Relaxed structures: Pnma LaScO3(001) on Immm CsS(011)

2 cells of LaScO3(001) on 3 of CsS(011), with [1-10] along [31-1]; the film is strained by −0.5% and −4.8% in the plane and +2.0% along its normal. The learned potential PET-MAD placed the film on the substrate, for up to three pairs of terminations. DFT then relaxed up to 6 Å on each side of the interface, with the rest of the substrate held and the rest of the film rigid, and the same atoms of each slab alone.

The interface (24 Cs, 28 La, 84 O, 24 S and 28 Sc atoms), relaxed in r2SCAN+rVV10:
188
Lattice="-7.6976 -5.7597 0 7.6976 -5.7597 0 0 0 53.76" pbc="T T F"
Cs -0.004 -8.969 6.556
Cs -2.57 -3.21 6.556
Cs 2.562 -3.21 6.556
S -5.139 -5.458 7.059
S -0.007 -5.458 7.059
S 5.125 -5.458 7.059
S -5.139 -4.126 8.705
S -0.007 -4.126 8.705
S 5.125 -4.126 8.705
Cs -2.573 -6.41 9.207
Cs 2.559 -6.41 9.207
Cs -0.007 -0.65 9.207
Cs -5.132 -4.29 12.202
Cs 0 -4.29 12.202
Cs 5.132 -4.29 12.202
S -2.566 -6.574 12.722
S 2.566 -6.574 12.722
S 0 -0.815 12.722
S 0 -10.994 14.346
S -2.566 -5.234 14.346
S 2.566 -5.234 14.346
Cs -5.132 -7.518 14.866
Cs 0 -7.518 14.866
Cs 5.132 -7.518 14.866
Cs 0 -11.144 17.857
Cs -2.566 -5.384 17.857
Cs 2.566 -5.384 17.857
S -5.132 -7.668 18.377
S 0 -7.668 18.377
S 5.132 -7.668 18.377
S -5.132 -6.328 20.001
S 0 -6.328 20.001
S 5.132 -6.328 20.001
Cs -2.566 -8.613 20.521
Cs 2.566 -8.613 20.521
Cs 0 -2.853 20.521
Cs -5.084 -6.653 23.534
Cs -0.02 -6.584 23.536
Cs 5.172 -6.622 23.612
S 2.597 -8.996 23.836
S -2.502 -8.806 23.995
S 0.027 -3.058 24
S 2.47 -7.686 25.465
Cs 2.64 -4.419 25.622
S -2.592 -7.714 25.826
S 0.262 -2.01 25.835
Cs -0.007 -10.07 25.862
Cs -2.55 -4.181 25.853
O 4.942 -5.973 28.023
O 0.908 -5.953 28.058
O -6.747 -5.95 28.153
O -2.798 -5.936 28.18
O 2.915 -3.778 28.358
O -4.753 -3.723 28.355
La -4.768 -7.155 28.498
La 2.919 -7.104 28.557
O -0.882 -9.53 29.05
La -0.935 -7.078 28.953
Sc 1.039 -4.198 29.047
Sc 4.802 -4.204 29.005
La -0.914 -1.328 28.962
Sc 1.125 -9.951 29.13
Sc -2.959 -4.191 29.183
O -0.964 -3.779 29.17
O -3.16 -8.072 30.147
O 1.317 -8.054 30.173
O 4.52 -8.045 30.179
O 1.322 -2.304 30.153
O 1.283 -5.03 30.815
O 4.587 -5.033 30.788
O -6.389 -5.011 30.891
O -3.169 -5.011 30.928
O -0.934 -6.611 31.254
O -0.913 -0.855 31.263
Sc 1 -6.814 31.847
Sc 4.848 -6.816 31.849
La -0.916 -9.938 31.931
Sc -2.866 -6.844 31.852
La -0.926 -4.175 31.945
La 2.936 -3.701 31.869
La -4.783 -3.624 31.939
Sc 1.023 -1.081 31.851
O -4.771 -7.062 32.485
O 2.923 -6.957 32.461
O -2.431 -8.512 33.093
O 0.617 -8.496 33.1
O -2.464 -2.734 33.102
O 0.591 -2.744 33.101
O -7.103 -5.631 33.581
O -2.452 -5.638 33.587
O 0.594 -5.631 33.581
O 5.246 -5.638 33.587
O -4.768 -4.153 34.177
O 2.93 -4.153 34.177
La -0.924 -7.063 34.741
La -0.924 -1.304 34.741
Sc 1.004 -9.701 34.782
La -4.769 -6.584 34.824
La 2.928 -6.584 34.824
Sc -2.844 -3.947 34.783
Sc 1.004 -3.942 34.782
Sc 4.854 -3.947 34.783
O -0.924 -9.502 35.388
O -0.924 -3.742 35.388
O -3.243 -8.011 35.983
O 1.409 -8.014 35.986
O 4.454 -8.012 35.983
O 1.409 -2.254 35.986
O -6.286 -5.135 36.47
O -3.24 -5.133 36.474
O 1.412 -5.135 36.47
O 4.458 -5.133 36.474
O -0.923 -6.625 37.069
O -0.923 -0.866 37.069
La -4.766 -3.705 37.633
La 2.931 -3.705 37.633
La -0.921 -9.944 37.715
Sc -2.846 -6.825 37.674
Sc 1.003 -6.822 37.674
Sc 4.852 -6.825 37.674
La -0.921 -4.184 37.715
Sc 1.003 -1.063 37.674
O -4.769 -7.034 38.28
O 2.929 -7.034 38.28
O -2.447 -8.519 38.87
O 0.598 -8.512 38.877
O -2.447 -2.76 38.87
O 0.598 -2.753 38.877
O -7.103 -5.631 39.365
O -2.452 -5.638 39.371
O 0.594 -5.631 39.365
O 5.246 -5.638 39.371
O -4.768 -4.153 39.96
O 2.93 -4.153 39.96
La -0.924 -7.063 40.525
La -0.924 -1.304 40.525
Sc 1.004 -9.701 40.566
La -4.769 -6.584 40.608
La 2.928 -6.584 40.608
Sc -2.844 -3.947 40.567
Sc 1.004 -3.942 40.566
Sc 4.854 -3.947 40.567
O -0.924 -9.502 41.171
O -0.924 -3.742 41.171
O -3.243 -8.011 41.767
O 1.409 -8.014 41.77
O 4.454 -8.012 41.767
O 1.409 -2.254 41.77
O -6.267 -5.136 42.233
O -3.271 -5.135 42.238
O 1.431 -5.136 42.233
O 4.426 -5.135 42.238
O -0.92 -6.607 42.847
O -0.92 -0.847 42.847
La -4.769 -3.72 43.444
La 2.929 -3.72 43.444
La -0.92 -9.94 43.467
Sc -2.839 -6.799 43.458
Sc 0.999 -6.797 43.458
Sc 4.859 -6.799 43.458
La -0.92 -4.181 43.467
Sc 0.999 -1.037 43.458
O -4.769 -7.079 44.049
O 2.928 -7.079 44.049
O -2.51 -8.562 44.562
O 0.663 -8.555 44.568
O -2.51 -2.803 44.562
O 0.663 -2.796 44.568
O -6.99 -5.519 45.088
O -2.543 -5.525 45.089
O 0.708 -5.519 45.088
O 5.155 -5.525 45.089
Sc -2.759 -9.423 46.333
Sc 0.921 -9.422 46.334
La -4.767 -6.594 46.329
La 2.931 -6.594 46.329
O -4.767 -4.143 46.291
O 2.931 -4.143 46.291
Sc -2.759 -3.664 46.333
Sc 0.921 -3.662 46.334
La -0.917 -6.584 46.551
La -0.917 -0.824 46.551
O -0.919 -10.025 47.022
O -0.919 -4.266 47.022
O -2.912 -7.626 47.218
O 1.076 -7.626 47.22
O 4.786 -7.626 47.218
O 1.076 -1.866 47.22

The strained slab of Pnma LaScO3(001) alone (28 La, 84 O and 28 Sc atoms), relaxed in r2SCAN+rVV10:
140
Lattice="-7.6976 -5.7597 0 7.6976 -5.7597 0 0 0 33.6" pbc="T T F"
O -6.761 -6.029 7.245
O -2.788 -6.028 7.245
O 0.937 -6.029 7.245
O 4.91 -6.028 7.245
O -4.773 -3.623 7.461
O 2.924 -3.623 7.461
La -4.774 -7.052 7.938
La 2.924 -7.052 7.938
Sc 1.085 -9.981 8.12
La -0.925 -7.067 8.136
Sc -2.933 -4.221 8.12
Sc 1.085 -4.221 8.12
Sc 4.765 -4.221 8.12
La -0.925 -1.307 8.136
O -0.924 -9.543 8.199
O -0.924 -3.783 8.199
O -3.107 -8.144 9.382
O 1.256 -8.145 9.384
O -3.107 -2.384 9.382
O 1.257 -2.386 9.384
O -6.34 -5.108 9.88
O -3.202 -5.106 9.881
O 1.358 -5.108 9.879
O 4.496 -5.106 9.881
O -0.924 -6.563 10.413
O -0.924 -0.805 10.414
La -0.921 -9.893 10.985
Sc -2.849 -6.838 11.013
Sc 1.001 -6.837 11.013
Sc 4.849 -6.838 11.013
La -0.921 -4.133 10.984
La -4.771 -3.715 11.002
La 2.927 -3.715 11.002
Sc 1.002 -1.078 11.013
O -4.773 -7.035 11.599
O 2.925 -7.035 11.599
O -2.424 -8.519 12.228
O 0.58 -8.515 12.232
O -2.424 -2.76 12.228
O 0.58 -2.755 12.232
O -7.104 -5.637 12.704
O -2.452 -5.645 12.71
O 0.594 -5.637 12.704
O 5.245 -5.645 12.71
O -4.768 -4.16 13.3
O 2.929 -4.16 13.3
Sc 1.004 -9.708 13.906
La -0.924 -7.07 13.865
La -4.77 -6.59 13.948
La 2.928 -6.59 13.948
Sc -2.844 -3.953 13.906
Sc 4.853 -3.953 13.906
Sc 1.004 -3.948 13.906
La -0.924 -1.31 13.865
O -0.924 -9.508 14.511
O -0.924 -3.748 14.511
O -3.244 -8.018 15.106
O 1.409 -8.02 15.11
O 4.454 -8.018 15.106
O 1.409 -2.26 15.11
O -6.286 -5.141 15.593
O -3.24 -5.14 15.598
O 1.412 -5.141 15.593
O 4.457 -5.14 15.598
O -0.924 -6.632 16.192
O -0.924 -0.872 16.192
La -0.921 -9.951 16.839
Sc -2.846 -6.832 16.798
Sc 1.003 -6.829 16.798
Sc 4.851 -6.832 16.798
La -0.921 -4.191 16.839
La -4.767 -3.711 16.757
La 2.931 -3.711 16.757
Sc 1.003 -1.069 16.798
O -4.769 -7.04 17.403
O 2.928 -7.041 17.403
O -2.448 -8.526 17.994
O 0.597 -8.519 18
O -2.448 -2.766 17.994
O 0.597 -2.759 18
O -7.104 -5.637 18.488
O -2.452 -5.645 18.494
O 0.594 -5.637 18.488
O 5.245 -5.645 18.494
O -4.768 -4.16 19.084
O 2.929 -4.16 19.084
La -0.924 -7.07 19.648
La -0.924 -1.31 19.648
Sc 1.004 -9.708 19.69
La -4.77 -6.59 19.731
La 2.928 -6.59 19.731
Sc -2.844 -3.953 19.69
Sc 4.853 -3.953 19.69
Sc 1.004 -3.948 19.69
O -0.924 -9.508 20.295
O -0.924 -3.748 20.295
O -3.244 -8.018 20.89
O 1.409 -8.02 20.894
O 4.454 -8.018 20.89
O 1.409 -2.26 20.894
O -6.268 -5.142 21.357
O -3.272 -5.141 21.361
O 1.43 -5.142 21.357
O 4.426 -5.141 21.361
O -0.92 -6.613 21.971
O -0.92 -0.854 21.971
La -0.92 -9.947 22.591
Sc -2.839 -6.805 22.582
Sc 0.999 -6.803 22.582
Sc 4.858 -6.805 22.582
La -0.92 -4.187 22.591
La -4.769 -3.727 22.567
La 2.928 -3.727 22.567
Sc 0.999 -1.044 22.582
O -4.77 -7.086 23.172
O 2.928 -7.086 23.172
O -2.51 -8.569 23.685
O 0.663 -8.562 23.691
O -2.51 -2.809 23.685
O 0.663 -2.802 23.691
O -6.99 -5.526 24.211
O -2.543 -5.531 24.212
O 0.708 -5.526 24.211
O 5.154 -5.531 24.212
O -4.767 -4.149 25.414
O 2.93 -4.15 25.414
Sc -2.759 -9.43 25.457
Sc 0.921 -9.428 25.458
La -4.767 -6.6 25.452
La 2.931 -6.6 25.452
Sc -2.759 -3.67 25.457
Sc 0.921 -3.669 25.458
La -0.918 -6.59 25.674
La -0.918 -0.831 25.674
O -0.92 -10.032 26.146
O -0.92 -4.272 26.146
O -2.912 -7.633 26.342
O 1.076 -7.632 26.344
O 4.786 -7.633 26.342
O 1.076 -1.873 26.344

The interface (24 Cs, 28 La, 84 O, 24 S and 28 Sc atoms), relaxed in r2SCAN+rVV10:
188
Lattice="-7.6976 -5.7597 0 7.6976 -5.7597 0 0 0 56" pbc="T T F"
Cs -0.004 -8.969 7.364
Cs -2.57 -3.21 7.364
Cs 2.562 -3.21 7.364
S -5.139 -5.458 7.867
S -0.007 -5.458 7.867
S 5.125 -5.458 7.867
S -5.139 -4.126 9.513
S -0.007 -4.126 9.513
S 5.125 -4.126 9.513
Cs -2.573 -6.41 10.016
Cs 2.559 -6.41 10.016
Cs -0.007 -0.65 10.016
Cs -5.132 -4.29 13.011
Cs 0 -4.29 13.011
Cs 5.132 -4.29 13.011
S -2.566 -6.574 13.53
S 2.566 -6.574 13.53
S 0 -0.815 13.53
S 0 -10.994 15.155
S -2.566 -5.234 15.155
S 2.566 -5.234 15.155
Cs -5.132 -7.518 15.674
Cs 0 -7.518 15.674
Cs 5.132 -7.518 15.674
Cs 0 -11.144 18.666
Cs -2.566 -5.384 18.666
Cs 2.566 -5.384 18.666
S -5.132 -7.668 19.185
S 0 -7.668 19.185
S 5.132 -7.668 19.185
S -5.132 -6.328 20.809
S 0 -6.328 20.809
S 5.132 -6.328 20.809
Cs -2.566 -8.613 21.329
Cs 2.566 -8.613 21.329
Cs 0 -2.853 21.329
Cs 5.357 -6.595 24.45
Cs 0.289 -6.595 24.466
Cs -4.914 -6.462 24.452
S -2.299 -8.829 24.571
S 0.248 -3.066 24.683
S 2.78 -8.445 26.047
S -2.31 -7.651 26.324
S 0.248 -1.868 26.423
Cs 2.858 -4.083 26.694
Cs -0.05 -9.988 27.003
Cs -2.042 -4.292 27.017
S 2.169 -7.298 27.732
O -5.722 -5.021 29.249
O -1.774 -6.602 29.266
O 5.966 -6.556 29.286
O 1.785 -4.827 29.354
O 3.997 -3.27 29.63
O -3.527 -3.395 29.65
Sc 2.19 -8.913 30.012
Sc -1.909 -8.459 30.205
La 3.991 -5.685 30.194
La 0.253 -6.116 30.261
La -3.643 -5.679 30.331
Sc 2.093 -3.111 30.335
Sc -1.848 -2.617 30.314
O 0.106 -8.804 30.387
La -7.479 -5.865 30.359
O 0.128 -2.698 30.673
O 2.35 -7.112 31.349
O -5.257 -7.082 31.466
O -2.179 -7.297 31.786
O 5.297 -7.214 31.776
O 5.559 -4.298 31.784
O -5.358 -4.157 31.937
O -2.099 -4.233 31.88
O 2.383 -4.133 32.034
O 0.139 -5.705 32.588
O -7.586 -5.694 32.664
La 0.11 -8.947 33.077
La -3.774 -2.849 33.126
La -3.701 -8.57 33.156
Sc -5.64 -5.875 33.189
Sc -1.779 -5.867 33.21
Sc 2.053 -5.89 33.171
Sc 5.86 -5.87 33.208
La 0.11 -3.202 33.165
O -3.719 -5.999 33.761
O 3.943 -6.016 33.807
O 1.654 -7.602 34.316
O -1.347 -7.55 34.425
O -1.364 -1.79 34.415
O 1.676 -1.814 34.36
O -1.401 -10.436 34.869
O -6.053 -4.669 34.863
O -1.401 -4.676 34.869
O 1.645 -4.669 34.863
O -3.717 -3.191 35.459
O 3.98 -3.191 35.459
La 0.126 -6.101 36.023
La 0.126 -0.342 36.023
Sc -1.794 -8.744 36.065
Sc 2.055 -8.739 36.065
La -3.719 -5.622 36.106
La 3.979 -5.622 36.106
Sc -1.794 -2.985 36.065
Sc 2.055 -2.98 36.065
O 0.127 -8.54 36.67
O 0.127 -2.78 36.67
O -5.238 -7.051 37.269
O 2.46 -7.052 37.269
O -2.193 -7.05 37.265
O 5.505 -7.05 37.265
O -5.235 -4.173 37.752
O -2.19 -4.171 37.756
O 2.462 -4.173 37.752
O 5.508 -4.171 37.756
O 0.127 -11.423 38.351
O 0.127 -5.663 38.351
La -3.716 -8.502 38.915
La 3.982 -8.502 38.915
La 0.13 -8.982 38.997
Sc -5.644 -5.86 38.956
Sc -1.796 -5.863 38.956
Sc 2.054 -5.86 38.956
Sc 5.902 -5.863 38.956
La 0.13 -3.222 38.997
O -3.719 -6.072 39.562
O 3.979 -6.072 39.562
O -1.397 -7.557 40.152
O 1.648 -7.551 40.159
O -1.397 -1.798 40.152
O 1.648 -1.791 40.159
O -6.053 -4.669 40.647
O 1.645 -4.669 40.647
O -1.401 -10.436 40.653
O -1.401 -4.676 40.653
O -3.717 -3.191 41.242
O 3.98 -3.191 41.242
Sc -1.794 -8.744 41.849
Sc 2.055 -8.739 41.848
La 0.126 -6.101 41.807
Sc -1.794 -2.985 41.849
Sc 2.055 -2.98 41.848
La 0.126 -0.342 41.807
La -3.719 -5.622 41.89
La 3.979 -5.622 41.89
O 0.127 -8.54 42.453
O 0.127 -2.78 42.453
O -2.193 -7.05 43.048
O 5.505 -7.05 43.048
O -5.238 -7.051 43.052
O 2.46 -7.052 43.052
O -2.244 -4.179 43.483
O 5.454 -4.179 43.483
O -5.246 -4.135 43.567
O 2.452 -4.135 43.567
O -7.554 -5.675 44.106
O 0.144 -5.675 44.106
Sc -1.781 -5.852 44.706
Sc 5.916 -5.852 44.706
Sc -5.651 -5.824 44.732
Sc 2.046 -5.824 44.732
La 0.127 -8.912 44.764
La -3.704 -8.514 44.753
La 3.993 -8.514 44.753
La 0.127 -3.152 44.764
O -3.718 -6.055 45.28
O 3.98 -6.055 45.28
O 1.76 -7.603 45.863
O 1.76 -1.843 45.863
O -1.31 -10.223 46.129
O -1.448 -7.428 46.093
O -1.31 -4.463 46.129
O -1.448 -1.668 46.093
O -5.993 -4.649 46.508
O 1.705 -4.649 46.508
O -3.724 -3.125 47.383
O 3.974 -3.125 47.383
Sc 1.975 -8.55 47.619
La -3.81 -5.747 47.593
La 3.888 -5.747 47.593
Sc 1.975 -2.79 47.619
Sc -1.714 -9.058 47.658
La 0.045 -6.052 47.698
Sc -1.714 -3.298 47.658
La 0.045 -0.292 47.698
O 0.068 -8.469 48.237
O 0.068 -2.709 48.237
O -5.526 -6.742 48.555
O 2.172 -6.742 48.555
O -1.862 -5.097 48.645
O 5.836 -5.097 48.645

The strained slab of Pnma LaScO3(001) alone (28 La, 84 O and 28 Sc atoms), relaxed in r2SCAN+rVV10:
140
Lattice="-7.6976 -5.7597 0 7.6976 -5.7597 0 0 0 33.6" pbc="T T F"
O -1.728 -6.631 7.112
O 5.968 -6.63 7.112
O -5.759 -4.989 7.186
O 1.937 -4.986 7.186
O -3.651 -3.258 7.514
O 4.045 -3.255 7.515
Sc 2.142 -8.938 8.11
Sc -1.866 -8.43 8.075
La -3.639 -5.677 8.073
La 4.058 -5.675 8.074
Sc 2.141 -3.176 8.111
Sc -1.867 -2.669 8.075
La 0.217 -5.962 8.166
La 0.215 -0.199 8.165
O 0.138 -8.645 8.366
O 0.138 -2.879 8.369
O -5.297 -7.09 9.252
O 2.398 -7.09 9.25
O -2.247 -7.277 9.631
O 5.446 -7.276 9.63
O -2.114 -4.307 9.639
O 5.582 -4.308 9.639
O -5.331 -4.142 9.863
O 2.366 -4.141 9.863
O -7.562 -5.697 10.484
O 0.136 -5.696 10.484
La 0.116 -8.957 10.976
La -3.709 -8.586 10.988
Sc -5.63 -5.898 11.025
Sc -1.8 -5.877 11.05
Sc 2.067 -5.897 11.025
Sc 5.897 -5.878 11.049
La 0.116 -3.197 10.975
La -3.709 -2.827 10.989
O -3.725 -6.027 11.631
O 3.972 -6.027 11.632
O 1.673 -7.596 12.182
O 1.673 -1.836 12.182
O -1.347 -7.557 12.267
O -1.347 -1.797 12.267
O -1.391 -10.442 12.713
O -6.043 -4.674 12.707
O -1.391 -4.682 12.713
O 1.655 -4.674 12.707
O -3.707 -3.197 13.303
O 3.99 -3.197 13.303
Sc -1.784 -8.75 13.909
Sc 2.065 -8.745 13.909
La 0.136 -6.107 13.868
Sc -1.784 -2.99 13.909
Sc 2.065 -2.985 13.909
La 0.136 -0.347 13.868
La -3.709 -5.627 13.951
La 3.989 -5.627 13.951
O 0.137 -8.545 14.514
O 0.137 -2.786 14.514
O -5.228 -7.057 15.113
O -2.183 -7.055 15.109
O 2.47 -7.057 15.113
O 5.515 -7.055 15.109
O -5.225 -4.178 15.596
O -2.18 -4.177 15.601
O 2.472 -4.178 15.596
O 5.518 -4.177 15.601
O -7.561 -5.669 16.195
O 0.137 -5.669 16.195
La 0.14 -8.988 16.842
La -3.706 -8.508 16.76
La 3.992 -8.508 16.76
Sc -5.634 -5.866 16.801
Sc -1.786 -5.869 16.801
Sc 2.064 -5.866 16.801
Sc 5.912 -5.869 16.801
La 0.14 -3.228 16.842
O -3.709 -6.078 17.407
O 3.989 -6.078 17.407
O -1.387 -7.563 17.997
O 1.658 -7.556 18.003
O -1.387 -1.803 17.997
O 1.658 -1.796 18.003
O -1.391 -10.442 18.497
O -6.043 -4.674 18.491
O -1.391 -4.682 18.497
O 1.655 -4.674 18.491
O -3.707 -3.197 19.087
O 3.99 -3.197 19.087
Sc -1.784 -8.75 19.693
Sc 2.065 -8.745 19.692
La 0.136 -6.107 19.651
La -3.709 -5.627 19.734
La 3.989 -5.627 19.734
Sc -1.784 -2.99 19.693
Sc 2.065 -2.985 19.692
La 0.136 -0.347 19.651
O 0.137 -8.545 20.298
O 0.137 -2.786 20.298
O -5.228 -7.057 20.897
O -2.183 -7.055 20.893
O 2.47 -7.057 20.897
O 5.515 -7.055 20.893
O -2.233 -4.185 21.327
O 5.464 -4.185 21.327
O -5.236 -4.141 21.412
O 2.462 -4.141 21.412
O -7.544 -5.68 21.95
O 0.154 -5.68 21.95
La 0.137 -8.918 22.608
La -3.694 -8.519 22.597
La 4.003 -8.519 22.597
Sc -1.771 -5.857 22.55
Sc 5.926 -5.857 22.55
Sc -5.641 -5.829 22.576
Sc 2.056 -5.829 22.576
La 0.137 -3.158 22.608
O -3.708 -6.06 23.124
O 3.99 -6.06 23.124
O 1.77 -7.609 23.707
O 1.77 -1.849 23.707
O -1.438 -7.434 23.937
O -1.438 -1.674 23.937
O -1.3 -10.229 23.974
O -1.3 -4.469 23.974
O -5.983 -4.655 24.352
O 1.715 -4.655 24.352
O -3.714 -3.131 25.227
O 3.984 -3.131 25.227
La -3.8 -5.753 25.437
La 3.898 -5.753 25.437
Sc -1.704 -9.063 25.502
Sc 1.985 -8.555 25.464
La 0.055 -6.057 25.543
Sc -1.704 -3.304 25.502
Sc 1.985 -2.796 25.464
La 0.055 -0.298 25.543
O 0.078 -8.475 26.081
O 0.078 -2.715 26.081
O -5.516 -6.748 26.4
O 2.182 -6.748 26.4
O -1.852 -5.103 26.49
O 5.846 -5.103 26.49
